Relaxed surfaces of SbNbO5 (Cc)

Miller indices refer to the conventional cell with roughly a = 12.7 Å, b = 4.8 Å, c = 5.5 Å, beta = 104.3°. A slab's termination, or an adsorbate's site, needn't be the most stable one. Unless it was free, the lattice is the bulk crystal's, which may come from another functional.

A (100) slab (4 Nb, 20 O and 4 Sb atoms), relaxed in r2SCAN+rVV10 with the first 12 atoms held:
28
Lattice="4.7942 0 0 0 5.434 0 0 0 26.1294" pbc="T T F"
O 2.712 1.349 11.298
O 2.082 4.066 11.298
Nb 1.153 0.172 11.572
Nb 3.641 2.889 11.572
O 0.381 1.959 12.483
O 4.414 4.676 12.483
O 2.037 0.306 13.646
O 2.757 3.023 13.646
Sb 1.168 1.986 14.364
Sb 3.627 4.703 14.364
O 4.432 0.915 14.918
O 0.362 3.632 14.918
O 4.498 1.865 7.243
O 0.297 4.582 7.243
Sb 1.094 0.747 8.05
Sb 3.701 3.464 8.05
O 2.069 2.431 8.274
O 2.726 5.148 8.274
O 0.467 0.592 9.884
O 4.327 3.309 9.884
O 1.953 1.736 16.116
O 2.841 4.453 16.116
O 0.172 0.049 17.916
Nb 1.337 1.617 17.873
O 4.622 2.766 17.916
Nb 3.458 4.334 17.873
O 2.552 0.359 18.734
O 2.242 3.076 18.734

A (010) slab (10 Nb, 50 O and 10 Sb atoms), relaxed in r2SCAN+rVV10:
70
Lattice="5.434 0 0 2.2857 12.5128 0 0 0 26.1351" pbc="T T F"
O 3.442 7.617 7.072
O 1.257 5.827 7.174
O 5.128 11.225 7.236
O 5.122 0.284 7.269
O 0.63 2.968 7.504
Nb 5.758 4.672 8.235
Sb 2.019 7.514 8.181
Nb 6.552 11.242 8.172
O 7.056 9.43 8.415
Sb 0.817 1.255 8.471
O 3.972 4.626 8.929
O 2.572 1.747 9.021
O 5.753 6.937 9.105
O 3.182 11.939 9.285
O 1.353 4.476 9.764
O 5.152 1.928 9.868
O 3.005 6.9 9.868
O 4.43 9.381 9.872
O 5.85 11.927 9.911
Nb 3.031 4.824 10.583
Sb 3.553 1.283 10.715
Sb 4.736 7.609 10.662
Nb 4.053 10.995 10.692
O 3.313 3.149 11.319
O 4.713 5.684 11.405
O 1.88 0.624 11.549
O 6.372 8.192 11.482
O 2.501 10.701 11.625
O 1.978 5.69 12.169
O 3.689 8.127 12.227
O 4.626 0.59 12.271
O 0.601 3.072 12.305
O 5.238 10.8 12.263
Nb 5.671 4.75 12.97
Sb 2.01 7.563 12.966
Sb 0.867 1.307 13.169
Nb 6.814 11.007 13.166
O 1.744 9.328 13.831
O 2.546 1.871 13.908
O 4.095 4.543 13.872
O 5.769 6.847 13.864
O 3.121 11.947 13.967
O 1.358 4.445 14.51
O 3.023 6.88 14.586
O 5.229 1.936 14.653
O 5.856 11.941 14.73
O 4.456 9.406 14.816
Nb 2.91 4.738 15.443
Sb 4.696 7.539 15.42
Sb 3.593 1.352 15.473
Nb 4.174 11.08 15.552
O 4.707 5.671 16.224
O 1.862 0.644 16.267
O 3.287 3.125 16.263
O 6.294 8.184 16.267
O 2.496 10.733 16.371
O 2.039 5.682 16.85
O 4.611 0.681 17.03
O 3.715 8.003 17.114
O 5.115 10.883 17.206
O 5.913 3.174 17.72
Sb 1.96 7.512 17.664
Nb 6.901 10.929 17.9
Sb 0.876 1.257 17.954
Nb 5.409 4.986 17.964
O 1.772 9.225 18.631
O 3.985 4.969 18.899
O 6.264 6.54 18.866
O 2.4 12.084 18.961
O 2.299 1.36 19.063

A (11-1) slab (6 Nb, 30 O and 6 Sb atoms), relaxed in r2SCAN+rVV10 with the first 16 atoms held:
42
Lattice="6.8824 0 0 2.9127 6.6354 0 0 0 26.0486" pbc="T T F"
O 7.639 5.416 10.959
O 4.745 5.262 11.521
O 2.524 3.302 11.811
O 6.798 3.105 12.274
O 4.524 1.324 12.522
Nb 6.37 1.36 12.562
Nb 7.859 4.729 12.629
O 1.651 0.939 13.058
O 9.434 5.907 13.051
Sb 4.53 5.586 13.429
Sb 3.095 2.304 13.475
O 6.495 5.483 13.622
O 4.376 3.723 13.844
O 1.665 3.521 14.269
O 6.396 1.511 14.528
O 3.502 1.358 15.09
O 6.175 2.488 7.008
O 5.149 0.015 8.269
O 0.887 0.494 8.282
Nb 6.274 1.7 8.508
O 5.744 5.174 8.98
O 7.952 3.136 9.122
Nb 7.56 5.125 9.109
O 2.929 4.752 9.43
O 4.773 2.576 9.54
Sb 2.937 2.834 9.944
Sb 4.289 6.22 9.914
O 2.754 0.965 10.21
O 6.844 0.733 10.742
O 4.239 6.022 15.388
O 8.376 5.871 15.893
Nb 8.007 4.102 16.03
O 6.217 4.195 16.183
Nb 6.545 0.858 16.341
O 1.24 2.145 16.708
O 3.075 3.758 16.82
Sb 3.252 1.799 16.921
O 5.173 1.74 17.222
Sb 4.732 5.197 17.261
O 3.075 0.091 17.681
O 3.27 6.428 17.711
O 5.084 4.198 18.73

A (111) slab (8 Nb, 40 O and 8 Sb atoms), relaxed in r2SCAN+rVV10 with the first 24 atoms held:
56
Lattice="6.8824 0 0 -0.4269 7.2339 0 0 0 27.2596" pbc="T T F"
O 2.133 6.797 11.165
Sb 4.347 2.716 11.379
Sb 4.111 6.373 11.421
O 6.077 6.166 11.492
O 4.754 0.969 12.05
O 0.765 1.548 11.99
Nb 0.558 7.022 12.396
Nb 0.74 3.464 12.458
O 5.776 3.497 12.5
O 2.903 2.906 12.793
O 3.958 5.66 13.192
O 1.247 5.209 13.322
O 2.533 0.365 13.937
O 6.38 7.109 14.057
O 0.89 2.642 14.439
Sb 2.869 2.218 14.695
Sb 2.677 5.795 14.653
O 4.834 2.01 14.765
O 3.084 4.048 15.324
O 5.978 4.627 15.263
Nb 6.197 2.867 15.67
Nb 5.952 6.543 15.732
O 4.106 6.576 15.774
O 1.233 5.984 16.067
O 5.68 1.604 7.196
O 2.889 0.865 7.454
O 5.914 5.333 7.694
O 3.789 3.644 7.907
O 0.779 3.285 8.088
Sb 5.686 3.362 8.163
Sb 5.536 7.176 8.154
O 2.055 5.707 8.686
Nb 2.495 0.421 9.064
Nb 2.257 3.948 9.053
O 0.574 0.428 9.186
O 4.161 7.099 9.5
O 5.678 2.636 9.913
O 2.96 2.142 10.016
O 3.865 4.545 10.593
O 1.216 3.998 10.757
O 2.748 1.468 16.438
O 0.06 1.059 16.548
O 0.981 3.465 17.205
O 5.202 2.857 17.41
O 6.005 5.757 17.548
Sb 1.521 1.632 17.944
Sb 1.277 5.273 17.999
O 3.209 5.063 18.373
O 1.406 7.084 18.604
O 3.086 2.074 19.019
Nb 5.02 2.119 19.115
Nb 4.961 5.454 19.099
O 0.048 1.865 19.2
O 0.146 4.972 19.564
O 4.662 7.177 19.621
O 4.908 3.707 20.097
